Relaxed crystal structures

Ca3Ni4Sn4 (I-43m), relaxed in r2SCAN:
{"group": "I-43m", "cell": {"a": 7.718}, "sites": [["Ca", "6b", 0, 0.5, 0.5], ["Ni", "8c", 0.1197, 0.1197, 0.1197], ["Sn", "8c", 0.3031, 0.3031, 0.3031]]}

Mn2Fe3Al4 (I4/mmm), relaxed in r2SCAN:
{"group": "I4/mmm", "cell": {"a": 2.67, "c": 33.448}, "sites": [["Fe", "2a", 0, 0, 0], ["Mn", "4e", 0, 0, 0.111], ["Fe", "4e", 0, 0, 0.222], ["Al", "4e", 0, 0, 0.333], ["Al", "4e", 0, 0, 0.4454]]}
